Relaxed structures from a DFT study of a C dangling bond (backed by three Si) near the interface of SiO2 on the polar faces of 4H-SiC (model 4)

They can include metastable forms and reference structures, such as a clean host or a free molecule. Learned potentials proposed many of the starting structures, and made any amorphous part.

A reaction's end (C92H9O62Si118, net moment 1 μB), relaxed in r2SCAN:
281
Lattice="11.0972 0 0 -0.4268 11.089 0 -0.2095 -0.4619 25.8273" pbc="T T T"
C 8.886 4.115 0.64
C 10.216 9.213 0.552
C 1.652 0.389 0.712
C 9.744 1.12 0.719
C 6.717 1.903 0.692
C 0.764 3.324 0.711
C 7.186 9.966 0.68
C 4.184 10.662 0.749
C 3.772 2.572 0.829
C 5.928 4.707 0.801
C 2.939 5.53 0.771
C -0.04 6.276 0.76
C 8.05 7.028 0.782
C 2.184 8.552 0.776
C 5.072 7.749 0.988
Si 6.319 0.143 1.264
Si 0.356 1.603 1.345
Si 8.455 2.367 1.299
Si 10.596 4.565 1.338
Si 4.642 5.998 1.332
Si 1.681 6.784 1.314
Si 9.774 7.518 1.305
Si 0.806 9.743 1.309
Si 8.926 10.459 1.26
Si 3.353 0.84 1.378
Si 2.481 3.814 1.355
Si 7.632 5.302 1.368
Si 6.79 8.245 1.378
Si 5.449 3.05 1.514
Si 3.828 8.985 1.538
C 6.353 0.126 3.202
C 0.368 1.598 3.235
C 8.475 2.348 3.213
C 10.606 4.557 3.234
C 1.665 6.789 3.226
C 9.77 7.523 3.216
C 0.797 9.725 3.215
C 8.917 10.463 3.185
C 3.358 0.848 3.268
C 5.481 3.058 3.348
C 2.493 3.812 3.255
C 7.629 5.294 3.259
C 4.657 6.012 3.258
C 6.789 8.26 3.274
C 3.803 8.995 3.372
Si 9.755 1.104 3.842
Si -0.05 6.29 3.849
Si 1.646 0.362 3.868
Si 6.784 1.832 3.887
Si 3.763 2.574 3.911
Si 0.786 3.324 3.869
Si 8.907 4.061 3.872
Si 5.929 4.798 3.907
Si 2.935 5.541 3.864
Si 8.069 7.023 3.874
Si 5.088 7.744 3.905
Si 2.073 8.499 3.892
Si 10.187 9.238 3.85
Si 7.209 9.989 3.853
Si 4.231 10.732 3.905
C 9.755 1.104 5.743
C -0.056 6.284 5.743
C 10.186 9.243 5.745
C 1.648 0.365 5.757
C 6.783 1.838 5.776
C 3.778 2.579 5.785
C 0.789 3.321 5.755
C 8.909 4.056 5.762
C 5.929 4.8 5.783
C 2.934 5.543 5.752
C 8.059 7.02 5.763
C 5.078 7.754 5.784
C 2.072 8.502 5.772
C 7.204 9.986 5.752
C 4.226 10.727 5.784
Si 8.059 0.611 6.407
Si 5.074 1.354 6.418
Si 2.068 2.095 6.396
Si 10.184 2.825 6.397
Si 7.208 3.565 6.41
Si 4.213 4.309 6.392
Si 1.222 5.048 6.377
Si 9.337 5.783 6.388
Si 6.351 6.525 6.409
Si 3.361 7.267 6.393
Si 0.364 8.008 6.39
Si 8.48 8.75 6.386
Si 5.503 9.487 6.407
Si 2.51 10.23 6.397
Si 10.609 10.967 6.385
C -0.058 -0.115 8.28
C 8.055 0.612 8.306
C 5.075 1.349 8.311
C 2.073 2.104 8.283
C 10.185 2.823 8.303
C 7.209 3.565 8.309
C 4.217 4.304 8.273
C 1.223 5.047 8.263
C 9.331 5.782 8.28
C 6.338 6.524 8.294
C 3.36 7.266 8.281
C 0.364 8.01 8.284
C 8.475 8.75 8.282
C 5.501 9.488 8.309
C 2.511 10.232 8.288
Si 1.656 0.382 8.898
Si 9.755 1.098 8.942
Si 6.78 1.844 8.946
Si 3.787 2.584 8.901
Si 0.793 3.336 8.919
Si 8.917 4.061 8.938
Si 5.917 4.794 8.914
Si 2.935 5.53 8.885
Si -0.056 6.272 8.891
Si 8.044 7.017 8.896
Si 5.062 7.764 8.923
Si 2.082 8.502 8.899
Si 10.18 9.254 8.901
Si 7.209 9.981 8.941
Si 4.215 10.712 8.943
C 1.661 0.395 10.769
C 6.78 1.846 10.844
C 3.791 2.578 10.773
C 0.791 3.343 10.817
C 8.921 4.066 10.844
C 5.909 4.788 10.798
C 2.937 5.516 10.752
C -0.052 6.272 10.765
C 8.037 7.016 10.766
C 5.056 7.766 10.819
C 2.082 8.498 10.777
C 10.185 9.259 10.781
C 7.209 9.983 10.845
C 9.748 1.095 10.851
C 4.213 10.707 10.85
Si 9.761 7.515 11.338
Si 3.366 0.883 11.44
Si 0.367 1.61 11.419
Si 5.47 3.062 11.449
Si 2.523 3.79 11.419
Si 7.611 5.29 11.421
Si 4.625 6.029 11.401
Si 1.666 6.752 11.361
Si 6.775 8.255 11.437
Si 0.81 9.758 11.368
Si 6.352 0.122 11.487
Si 8.484 2.347 11.496
Si 10.626 4.585 11.5
Si 3.761 8.978 11.488
Si 8.914 10.45 11.523
C 1.7 6.699 13.204
C 9.753 7.513 13.156
C 0.85 9.806 13.211
C 0.352 1.616 13.278
C 2.635 3.672 13.321
C 7.571 5.278 13.304
C 4.604 6.032 13.273
C 6.781 8.247 13.329
C 6.35 0.124 13.388
C 3.402 1.033 13.359
C 8.465 2.36 13.42
C 5.315 3.015 13.367
C 10.652 4.61 13.509
C 3.739 8.979 13.466
C 8.921 10.419 13.556
C 3.778 2.58 13.79
Si 8.1 7.018 13.829
Si 1.67 0.425 13.879
Si 5.816 4.777 13.902
Si 2.936 5.465 13.882
Si 0.005 6.481 13.946
Si 5.09 7.71 13.94
Si 1.906 8.429 13.94
Si 9.781 1.113 14.013
Si 6.732 1.863 14.015
Si 0.863 3.29 13.97
Si 8.864 4.114 14.028
Si 10.352 9.109 13.952
Si 4.189 10.76 13.982
Si 7.136 9.941 14.073
H 3.761 2.595 14.884
C 0.384 8.017 15.164
O 8.422 6.978 15.443
O 1.497 0.453 15.528
O 5.646 4.894 15.532
O 2.812 5.434 15.514
O 10.056 1.223 15.647
O 6.916 1.92 15.645
O 0.89 3.03 15.616
O 5.362 7.499 15.556
O 4.242 10.682 15.626
O 8.593 4.344 15.652
O 6.755 9.862 15.701
Si 0.472 1.55 16.185
H 0.387 8.074 16.245
Si 8.441 5.74 16.495
Si 5.597 6.201 16.516
Si 5.439 10.214 16.624
Si 2.882 5.497 17.124
Si 6.707 1.851 17.243
O 7.031 6.014 17.306
O 9.772 5.735 17.397
O 1.429 6.111 17.53
O 4.292 6.262 17.482
O 6.242 0.357 17.59
O 5.497 2.861 17.579
O 0.576 1.477 17.773
O 4.854 9.19 17.76
O 3.17 4.109 17.909
O 8.002 2.042 18.213
Si -0.04 6.211 18.231
O -0.383 7.762 18.575
Si 4.448 3.433 18.66
O 10.488 10.392 19.12
Si 0.232 0.883 19.231
Si 4.563 9.612 19.313
O 3.917 -0.271 19.462
O 3.738 2.284 19.499
O 0.03 5.23 19.538
Si -0.03 8.961 19.602
O 5.377 4.317 19.678
O 1.574 8.995 19.72
O 10.106 1.783 19.813
Si 8.486 1.975 19.776
O 5.937 9.99 20.017
O 1.574 0.933 20.138
Si 3.194 0.964 20.202
O 2.235 6.455 20.224
O 4.013 8.351 20.177
O 7.909 3.381 20.39
Si 2.51 8.013 20.602
O 7.939 0.76 20.716
Si 1.06 5.448 20.748
Si 6.429 3.898 20.854
O 8.233 9.267 20.937
O 10.576 8.525 21.084
Si 7.051 10.346 21.087
O 1.773 4.143 21.398
O 5.793 2.612 21.599
O 8.614 6.742 21.712
O 3.645 1.073 21.767
Si 9.157 8.266 21.791
O 6.549 5.157 21.86
O 0.357 6.189 22.007
O 2.121 8.218 22.179
Si 4.564 2.162 22.523
O 6.544 10.095 22.611
Si 7.516 6.109 22.731
O 3.764 3.506 22.95
Si 2.419 4.367 22.889
Si 1.359 7.03 22.999
O 2.571 5.952 23.257
O 6.703 7.41 23.342
O 9.194 8.579 23.396
Si 6.273 8.951 23.736
O 5.201 1.535 23.885
O 8.245 5.158 23.873
O 7.663 2.523 24.044
O 4.668 8.994 23.978
O 2.985 -0.385 24.15
O 1.042 1.437 24.112
O 10.122 3.222 24.092
O 1.456 3.94 24.088
O -0.018 10.074 24.079
O 0.332 7.481 24.166
H 4.994 5.586 24.382
H 4.678 6.257 24.363
Si 10.374 8.692 24.511
Si 8.656 3.715 24.57
Si 1.495 -0.001 24.683
Si 0.48 2.837 24.693
Si 6.284 2.244 24.86
Si 3.487 9.591 24.89
O 7.065 9.485 25.053
O 5.768 3.803 25.222
O 2.483 8.291 25.22
H 9.54 0.667 25.446
H 2.746 5.079 25.509
H -0.245 5.8 25.493
H 7.803 6.566 25.518
H 3.627 2.121 25.562

A reaction's end (C92H9O62Si118, net moment 1 μB), relaxed in r2SCAN:
281
Lattice="11.0972 0 0 -0.4268 11.089 0 -0.2095 -0.4619 25.8273" pbc="T T T"
C 8.887 4.119 0.643
C 10.216 9.213 0.553
C 1.649 0.392 0.71
C 9.742 1.121 0.718
C 6.717 1.91 0.69
C 0.764 3.327 0.711
C 7.181 9.962 0.684
C 4.184 10.664 0.742
C 3.772 2.572 0.829
C 5.926 4.711 0.812
C 2.949 5.532 0.776
C -0.04 6.277 0.76
C 8.049 7.03 0.789
C 5.075 7.74 0.834
C 2.186 8.559 0.764
Si 6.319 0.147 1.259
Si 0.355 1.606 1.345
Si 8.455 2.369 1.298
Si 10.596 4.567 1.34
Si 1.683 6.786 1.304
Si 9.773 7.519 1.307
Si 0.808 9.745 1.309
Si 8.924 10.457 1.258
Si 3.353 0.84 1.376
Si 2.483 3.816 1.355
Si 7.632 5.302 1.372
Si 4.649 6.006 1.358
Si 6.775 8.238 1.384
Si 5.449 3.053 1.516
Si 3.844 8.971 1.517
C 6.354 0.126 3.198
C 0.368 1.597 3.235
C 8.476 2.348 3.212
C 10.607 4.557 3.235
C 1.667 6.789 3.22
C 9.77 7.523 3.217
C 0.8 9.724 3.214
C 8.917 10.461 3.183
C 3.359 0.845 3.266
C 5.482 3.058 3.35
C 2.495 3.812 3.255
C 7.63 5.293 3.263
C 4.661 6.016 3.263
C 6.782 8.256 3.268
C 3.813 8.986 3.35
Si 9.755 1.103 3.841
Si -0.048 6.29 3.847
Si 10.189 9.238 3.849
Si 7.208 9.985 3.849
Si 1.647 0.361 3.866
Si 6.785 1.831 3.886
Si 3.764 2.572 3.911
Si 0.788 3.324 3.869
Si 8.909 4.061 3.873
Si 5.93 4.798 3.91
Si 2.937 5.541 3.864
Si 8.067 7.024 3.874
Si 5.09 7.741 3.914
Si 2.08 8.497 3.884
Si 4.234 10.725 3.896
C 9.756 1.103 5.742
C -0.053 6.283 5.742
C 10.188 9.242 5.744
C 7.206 9.984 5.749
C 1.65 0.364 5.756
C 6.785 1.837 5.775
C 3.78 2.577 5.784
C 0.791 3.32 5.755
C 8.91 4.055 5.762
C 5.931 4.799 5.785
C 2.935 5.542 5.752
C 8.061 7.019 5.763
C 5.08 7.753 5.787
C 2.076 8.501 5.766
C 4.228 10.723 5.778
Si 8.06 0.609 6.405
Si 5.075 1.351 6.414
Si 2.07 2.094 6.396
Si 10.186 2.823 6.397
Si 7.21 3.563 6.41
Si 4.215 4.307 6.392
Si 1.224 5.047 6.376
Si 9.339 5.782 6.386
Si 6.353 6.523 6.41
Si 3.362 7.266 6.393
Si 0.368 8.008 6.387
Si 8.482 8.749 6.385
Si 5.505 9.487 6.407
Si 2.512 10.228 6.393
Si 10.611 10.966 6.384
C -0.056 -0.116 8.279
C 8.058 0.61 8.305
C 5.077 1.347 8.309
C 2.075 2.103 8.282
C 10.187 2.822 8.303
C 7.211 3.564 8.309
C 4.219 4.303 8.273
C 1.225 5.046 8.263
C 9.333 5.781 8.28
C 6.341 6.523 8.295
C 3.362 7.265 8.281
C 0.367 8.009 8.282
C 8.478 8.748 8.281
C 5.503 9.487 8.308
C 2.514 10.23 8.285
Si 1.658 0.381 8.897
Si 9.757 1.096 8.941
Si 6.783 1.842 8.944
Si 3.79 2.582 8.9
Si 0.795 3.334 8.919
Si 8.92 4.06 8.937
Si 5.92 4.793 8.914
Si 2.937 5.528 8.884
Si -0.054 6.271 8.89
Si 8.047 7.016 8.896
Si 5.064 7.763 8.923
Si 2.085 8.5 8.898
Si 10.183 9.252 8.899
Si 7.212 9.98 8.94
Si 4.218 10.711 8.941
C 1.664 0.394 10.768
C 9.751 1.093 10.85
C 6.783 1.844 10.843
C 3.794 2.577 10.772
C 0.794 3.342 10.817
C 8.924 4.065 10.843
C 5.912 4.786 10.798
C 2.94 5.515 10.752
C -0.049 6.271 10.764
C 8.04 7.015 10.766
C 5.059 7.765 10.818
C 2.084 8.497 10.776
C 10.188 9.258 10.779
C 7.212 9.982 10.845
C 4.215 10.706 10.85
Si 9.764 7.514 11.337
Si 3.369 0.881 11.439
Si 0.37 1.608 11.419
Si 5.472 3.06 11.448
Si 2.526 3.789 11.419
Si 7.614 5.289 11.421
Si 4.628 6.027 11.401
Si 1.669 6.751 11.36
Si 6.778 8.253 11.437
Si 0.813 9.757 11.367
Si 6.355 0.12 11.486
Si 8.487 2.346 11.495
Si 10.629 4.584 11.499
Si 3.764 8.977 11.488
Si 8.917 10.448 11.522
C 1.703 6.698 13.203
C 9.757 7.511 13.155
C 0.853 9.804 13.21
C 0.355 1.614 13.277
C 2.638 3.67 13.321
C 7.575 5.276 13.304
C 4.607 6.031 13.273
C 6.784 8.245 13.329
C 6.353 0.123 13.387
C 3.406 1.031 13.358
C 8.469 2.359 13.419
C 5.318 3.014 13.367
C 10.656 4.608 13.508
C 3.742 8.978 13.466
C 8.925 10.417 13.555
C 3.782 2.578 13.79
Si 8.104 7.016 13.83
Si 1.673 0.423 13.878
Si 5.819 4.775 13.902
Si 2.938 5.463 13.881
Si 0.009 6.48 13.946
Si 5.094 7.708 13.939
Si 1.909 8.428 13.939
Si 9.784 1.111 14.012
Si 6.735 1.862 14.014
Si 0.867 3.288 13.97
Si 8.868 4.113 14.028
Si 10.355 9.107 13.951
Si 4.193 10.758 13.982
Si 7.14 9.939 14.072
H 3.765 2.593 14.883
C 0.388 8.015 15.163
O 8.428 6.977 15.444
O 1.5 0.45 15.527
O 5.65 4.893 15.532
O 2.813 5.435 15.513
O 10.059 1.22 15.646
O 6.921 1.919 15.644
O 0.893 3.026 15.616
O 5.366 7.498 15.556
O 4.247 10.681 15.626
O 8.601 4.344 15.653
O 6.759 9.86 15.7
Si 0.475 1.545 16.185
H 0.391 8.072 16.244
Si 8.447 5.74 16.497
Si 5.601 6.199 16.516
Si 5.445 10.212 16.624
Si 2.885 5.496 17.123
Si 6.712 1.85 17.241
O 7.035 6.013 17.305
O 9.775 5.738 17.404
O 1.433 6.108 17.534
O 4.296 6.261 17.482
O 6.25 0.355 17.589
O 5.5 2.858 17.577
O 0.579 1.469 17.773
O 4.86 9.188 17.761
O 3.174 4.107 17.906
O 8.007 2.044 18.211
Si -0.035 6.212 18.236
O -0.371 7.766 18.577
Si 4.452 3.432 18.657
O 10.489 10.391 19.134
Si 0.236 0.882 19.233
Si 4.569 9.614 19.313
O 3.923 -0.269 19.457
O 3.74 2.285 19.499
O 0.037 5.238 19.549
Si -0.027 8.96 19.613
O 5.381 4.316 19.674
O 1.577 9.004 19.739
O 10.112 1.788 19.812
Si 8.492 1.98 19.773
O 5.945 9.992 20.015
O 1.579 0.934 20.139
Si 3.199 0.964 20.2
O 2.242 6.463 20.229
O 4.018 8.358 20.184
O 7.915 3.386 20.387
Si 2.517 8.019 20.614
O 7.945 0.765 20.713
Si 1.073 5.453 20.755
Si 6.432 3.896 20.85
O 8.245 9.276 20.937
O 10.577 8.508 21.09
Si 7.06 10.351 21.083
O 1.792 4.149 21.401
O 5.8 2.606 21.59
O 8.591 6.75 21.72
O 3.652 1.07 21.764
Si 9.154 8.266 21.797
O 6.543 5.153 21.86
O 0.378 6.183 22.024
O 2.132 8.217 22.192
Si 4.572 2.159 22.519
O 6.556 10.098 22.608
Si 7.496 6.111 22.738
O 3.776 3.505 22.946
Si 2.434 4.368 22.894
Si 1.376 7.029 23.017
O 2.597 5.953 23.28
O 6.66 7.403 23.352
O 9.189 8.573 23.403
Si 6.256 8.961 23.73
O 5.208 1.54 23.884
O 8.234 5.173 23.882
O 4.648 9.034 23.949
O 7.659 2.542 24.046
O 2.975 -0.346 24.144
O 1.003 1.436 24.109
O 10.123 3.253 24.092
O 1.47 3.933 24.09
O -0.016 10.065 24.075
H 4.912 5.75 24.18
O 0.329 7.472 24.171
Si 10.375 8.686 24.514
Si 8.653 3.731 24.575
Si 1.479 0.007 24.681
Si 0.474 2.847 24.694
Si 6.279 2.263 24.861
Si 3.473 9.624 24.877
O 7.047 9.469 25.055
O 5.752 3.822 25.224
O 2.459 8.327 25.201
H 9.539 0.669 25.446
H 2.775 5.08 25.513
H -0.252 5.799 25.492
H 7.798 6.568 25.525
H 3.629 2.122 25.562
H 4.808 7.285 25.568

A reaction's end (C92H9O62Si118, net moment 1 μB), relaxed in HSE06:
281
Lattice="11.0972 0 0 -0.4268 11.089 0 -0.2095 -0.4619 25.8273" pbc="T T T"
C 10.217 9.213 0.566
C 1.651 0.391 0.736
C 9.742 1.123 0.737
C 6.713 1.907 0.708
C 0.763 3.327 0.73
C 8.885 4.12 0.659
C 7.184 9.966 0.68
C 3.771 2.574 0.85
C 5.928 4.707 0.816
C 2.937 5.532 0.793
C -0.038 6.281 0.781
C 8.051 7.029 0.803
C 2.186 8.557 0.789
C 4.182 10.663 0.772
C 5.072 7.75 1.012
Si 6.321 0.144 1.278
Si 8.453 2.371 1.314
Si 1.682 6.79 1.335
Si 9.774 7.521 1.325
Si 0.805 9.743 1.327
Si 8.924 10.459 1.271
Si 3.352 0.841 1.399
Si 0.354 1.606 1.364
Si 2.479 3.815 1.375
Si 10.595 4.569 1.356
Si 7.63 5.304 1.39
Si 4.642 5.995 1.352
Si 6.791 8.249 1.397
Si 5.448 3.052 1.535
Si 3.826 8.988 1.561
C 6.354 0.127 3.213
C 0.367 1.599 3.25
C 8.474 2.351 3.225
C 10.605 4.559 3.249
C 1.666 6.792 3.242
C 9.77 7.525 3.231
C 0.796 9.726 3.23
C 8.916 10.463 3.194
C 3.358 0.849 3.285
C 2.492 3.813 3.271
C 7.629 5.295 3.277
C 4.658 6.013 3.273
C 6.79 8.263 3.288
C 5.482 3.059 3.366
C 3.803 8.997 3.391
Si 1.645 0.363 3.879
Si 9.754 1.105 3.851
Si 6.785 1.833 3.898
Si 3.762 2.576 3.924
Si 0.785 3.325 3.881
Si 8.907 4.062 3.885
Si 5.929 4.798 3.921
Si 2.935 5.542 3.876
Si -0.05 6.292 3.861
Si 8.069 7.025 3.886
Si 5.089 7.744 3.916
Si 2.072 8.501 3.906
Si 10.186 9.24 3.862
Si 7.21 9.99 3.864
Si 4.232 10.734 3.917
C 9.754 1.104 5.75
C 1.648 0.366 5.765
C 6.784 1.838 5.784
C 3.779 2.579 5.795
C 0.789 3.322 5.763
C 8.909 4.057 5.77
C 5.93 4.801 5.793
C 2.934 5.544 5.761
C -0.056 6.285 5.752
C 8.06 7.021 5.772
C 5.079 7.755 5.793
C 2.072 8.503 5.782
C 10.185 9.244 5.753
C 7.205 9.987 5.759
C 4.228 10.728 5.793
Si 8.059 0.612 6.413
Si 5.075 1.355 6.424
Si 2.069 2.096 6.402
Si 10.184 2.825 6.403
Si 7.209 3.565 6.417
Si 4.214 4.31 6.397
Si 1.223 5.049 6.381
Si 9.337 5.783 6.393
Si 6.351 6.525 6.415
Si 3.362 7.268 6.398
Si 0.364 8.01 6.396
Si 8.479 8.751 6.391
Si 5.504 9.488 6.413
Si 2.511 10.231 6.402
Si 10.609 10.968 6.39
C -0.058 -0.114 8.282
C 8.056 0.612 8.309
C 5.077 1.349 8.314
C 2.074 2.105 8.285
C 10.186 2.823 8.306
C 7.21 3.565 8.312
C 4.219 4.304 8.274
C 1.224 5.047 8.264
C 9.331 5.782 8.282
C 6.338 6.524 8.297
C 3.36 7.266 8.283
C 0.364 8.011 8.286
C 8.475 8.75 8.283
C 5.502 9.489 8.311
C 2.512 10.232 8.289
Si 1.657 0.383 8.895
Si 9.755 1.098 8.943
Si 6.781 1.844 8.946
Si 3.788 2.584 8.899
Si 0.794 3.336 8.919
Si 8.919 4.061 8.938
Si 5.918 4.794 8.913
Si 2.936 5.53 8.882
Si -0.055 6.272 8.888
Si 8.044 7.018 8.893
Si 5.062 7.764 8.923
Si 2.083 8.502 8.896
Si 10.181 9.255 8.898
Si 7.21 9.981 8.941
Si 4.216 10.713 8.943
C 2.939 5.515 10.746
C 1.663 0.396 10.763
C 9.748 1.094 10.848
C 6.782 1.846 10.841
C 3.793 2.578 10.767
C 0.792 3.344 10.814
C 8.924 4.066 10.84
C 5.911 4.787 10.794
C -0.051 6.271 10.758
C 8.037 7.016 10.76
C 5.057 7.767 10.815
C 2.083 8.498 10.771
C 10.185 9.261 10.774
C 7.21 9.984 10.842
C 4.214 10.706 10.848
Si 1.668 6.751 11.35
Si 9.762 7.515 11.323
Si 3.368 0.883 11.433
Si 0.368 1.61 11.41
Si 5.471 3.061 11.444
Si 2.525 3.789 11.413
Si 7.613 5.29 11.412
Si 4.626 6.028 11.393
Si 6.776 8.255 11.429
Si 0.811 9.759 11.356
Si 6.353 0.122 11.482
Si 8.486 2.348 11.491
Si 10.628 4.586 11.496
Si 3.761 8.977 11.483
Si 8.915 10.448 11.521
C 9.755 7.513 13.138
C 1.704 6.696 13.189
C 0.853 9.809 13.195
C 3.407 1.041 13.349
C 0.353 1.615 13.266
C 2.643 3.663 13.312
C 7.573 5.277 13.292
C 4.604 6.031 13.261
C 6.781 8.247 13.318
C 6.351 0.124 13.38
C 8.467 2.361 13.412
C 5.309 3.012 13.359
C 10.657 4.613 13.496
C 3.735 8.977 13.454
C 8.924 10.415 13.544
C 3.781 2.578 13.773
Si 8.103 7.017 13.812
Si 1.673 0.428 13.863
Si 5.818 4.776 13.885
Si 2.938 5.459 13.868
Si 0.007 6.484 13.924
Si 5.09 7.709 13.923
Si 1.904 8.428 13.917
Si 10.356 9.107 13.93
Si 9.784 1.11 13.998
Si 6.732 1.864 14.005
Si 0.866 3.287 13.956
Si 8.87 4.117 14.014
Si 4.19 10.758 13.968
Si 7.136 9.939 14.062
H 3.763 2.593 14.864
C 0.387 8.017 15.136
O 8.435 6.981 15.422
O 1.499 0.452 15.51
O 5.654 4.899 15.512
O 2.812 5.429 15.499
O 5.364 7.501 15.537
O 10.059 1.214 15.628
O 6.919 1.922 15.635
O 0.886 3.023 15.597
O 8.607 4.355 15.635
O 4.241 10.67 15.61
O 6.751 9.859 15.687
Si 0.471 1.544 16.165
H 0.392 8.075 16.216
Si 8.451 5.749 16.476
Si 5.603 6.204 16.492
Si 5.436 10.209 16.61
Si 2.892 5.492 17.107
Si 6.711 1.844 17.231
O 7.038 6.023 17.278
O 9.778 5.748 17.383
O 1.439 6.099 17.521
O 4.299 6.262 17.456
O 6.239 0.353 17.569
O 5.507 2.857 17.572
O 0.568 1.469 17.753
O 4.851 9.198 17.757
O 3.19 4.111 17.896
O 7.996 2.022 18.213
Si -0.031 6.213 18.217
Si 4.462 3.432 18.65
O -0.363 7.766 18.557
O 10.501 10.389 19.109
Si 0.236 0.88 19.214
Si 4.561 9.615 19.311
O 3.92 -0.268 19.471
O 3.747 2.287 19.487
O 0.031 5.242 19.529
Si -0.028 8.959 19.594
O 5.393 4.311 19.668
O 1.572 8.994 19.729
O 10.102 1.766 19.8
Si 8.484 1.959 19.772
O 5.933 9.986 20.021
O 1.58 0.945 20.116
Si 3.198 0.974 20.197
O 2.231 6.455 20.23
O 4.007 8.352 20.169
O 7.912 3.366 20.382
Si 2.509 8.011 20.603
O 7.936 0.752 20.72
Si 1.05 5.456 20.746
Si 6.44 3.898 20.848
O 8.224 9.267 20.951
O 10.561 8.524 21.067
Si 7.042 10.341 21.096
O 1.745 4.148 21.404
O 5.797 2.627 21.604
O 8.613 6.75 21.733
O 3.645 1.095 21.761
O 6.566 5.161 21.847
Si 9.155 8.272 21.798
O 0.345 6.2 21.999
O 2.12 8.212 22.178
Si 4.563 2.183 22.521
O 6.53 10.084 22.618
Si 7.513 6.111 22.739
O 3.757 3.526 22.927
Si 2.402 4.366 22.887
Si 1.348 7.03 22.991
O 2.547 5.947 23.26
O 6.693 7.406 23.353
O 9.206 8.589 23.4
Si 6.262 8.946 23.749
O 5.193 1.571 23.892
O 8.231 5.16 23.886
O 4.661 8.998 24.004
O 1.017 1.428 24.14
O 7.661 2.53 24.072
O 10.12 3.239 24.116
O 1.465 3.918 24.097
O -0.01 10.07 24.102
O 2.982 -0.378 24.179
O 0.332 7.481 24.167
H 4.97 5.589 24.412
H 4.642 6.254 24.374
Si 10.379 8.691 24.521
Si 8.651 3.724 24.59
Si 1.491 -0.001 24.709
Si 0.474 2.837 24.712
Si 6.278 2.259 24.878
Si 3.481 9.594 24.916
O 7.053 9.469 25.068
O 5.77 3.813 25.254
O 2.475 8.302 25.253
H 9.542 0.673 25.466
H 2.739 5.078 25.531
H -0.241 5.81 25.514
H 7.804 6.561 25.54
H 3.63 2.12 25.585
